Relaxed surfaces of INbO6 (P312)

Miller indices refer to the conventional cell with roughly a = 5.2 Å, c = 4.5 Å. A slab's termination, or an adsorbate's site, needn't be the most stable one. Unless it was free, the lattice is the bulk crystal's, which may come from another functional.

A (0001) slab (3 I, 3 Nb and 18 O atoms), relaxed in r2SCAN+rVV10:
24
Lattice="5.246 0 0 -2.623 4.5431 0 0 0 26.8867" pbc="T T F"
O -0.997 1.8 7.436
O 1.563 2.779 7.436
O -0.565 4.507 7.436
I 0 3.029 8.421
Nb 2.623 1.514 8.666
O 0.908 1.785 9.566
O -1.531 2.864 9.566
O 0.623 4.437 9.566
O -0.946 1.786 12.381
O 1.549 2.831 12.381
O -0.603 4.469 12.381
Nb 2.623 1.514 13.443
I 0 3.029 13.443
O 0.946 1.786 14.506
O -1.549 2.831 14.506
O 0.603 4.469 14.506
O -0.908 1.785 17.32
O 1.531 2.864 17.32
O -0.623 4.437 17.32
Nb 2.623 1.514 18.221
I 0 3.029 18.466
O 0.997 1.8 19.451
O -1.563 2.779 19.451
O 0.565 4.507 19.451

A (0001) slab (5 I, 5 Nb and 30 O atoms), relaxed in r2SCAN+rVV10 with the first 14 atoms held:
40
Lattice="5.246 0 0 -2.623 4.5431 0 0 0 36.8676" pbc="T T F"
O 0.948 1.79 14.506
O -1.547 2.827 14.506
O 0.599 4.469 14.506
O -0.948 1.79 17.371
O 1.547 2.827 17.371
O -0.599 4.469 17.371
Nb 2.623 1.514 18.434
I 0 3.029 18.434
O 0.948 1.79 19.497
O -1.547 2.827 19.497
O 0.599 4.469 19.497
O -0.948 1.79 22.361
O 1.547 2.827 22.361
O -0.599 4.469 22.361
O -0.998 1.8 7.431
O 1.563 2.779 7.431
O -0.566 4.507 7.431
I 0 3.029 8.414
Nb 2.623 1.514 8.663
O 0.908 1.786 9.561
O -1.53 2.864 9.561
O 0.622 4.436 9.561
O -0.954 1.787 12.378
O 1.552 2.824 12.378
O -0.599 4.476 12.378
I 0 3.029 13.42
Nb 2.623 1.514 13.482
Nb 2.623 1.514 23.386
I 0 3.029 23.448
O 0.954 1.787 24.489
O -1.552 2.824 24.489
O 0.599 4.476 24.489
O -0.908 1.786 27.307
O 1.53 2.864 27.307
O -0.622 4.436 27.307
Nb 2.623 1.514 28.205
I 0 3.029 28.453
O 0.998 1.8 29.437
O -1.563 2.779 29.437
O 0.566 4.507 29.437
